Relaxed crystal structures

Na2CaGeO4 (Pmn21), relaxed in r2SCAN:
{"group": "Pmn2_1", "cell": {"a": 6.912, "b": 6.265, "c": 5.471}, "sites": [["Na", "4b", 0.2442, 0.3389, 0.986], ["Ca", "2a", 0.5, 0.858, 0.9874], ["Ge", "2a", 0, 0.8255, 0.0013], ["O", "4b", 0.2131, 0.6951, 0.9025], ["O", "2a", 0, 0.0952, 0.9017], ["O", "2a", 0.5, 0.1775, 0.8227]]}

Cs2CaGeO4 (I-4), relaxed in r2SCAN:
{"group": "I-4", "cell": {"a": 6.22, "c": 8.487}, "sites": [["Cs", "2b", 0, 0, 0.5], ["Cs", "2d", 0, 0.5, 0.75], ["Ca", "2c", 0, 0.5, 0.25], ["Ge", "2a", 0, 0, 0], ["O", "8g", 0.0998, 0.2131, 0.1164]]}
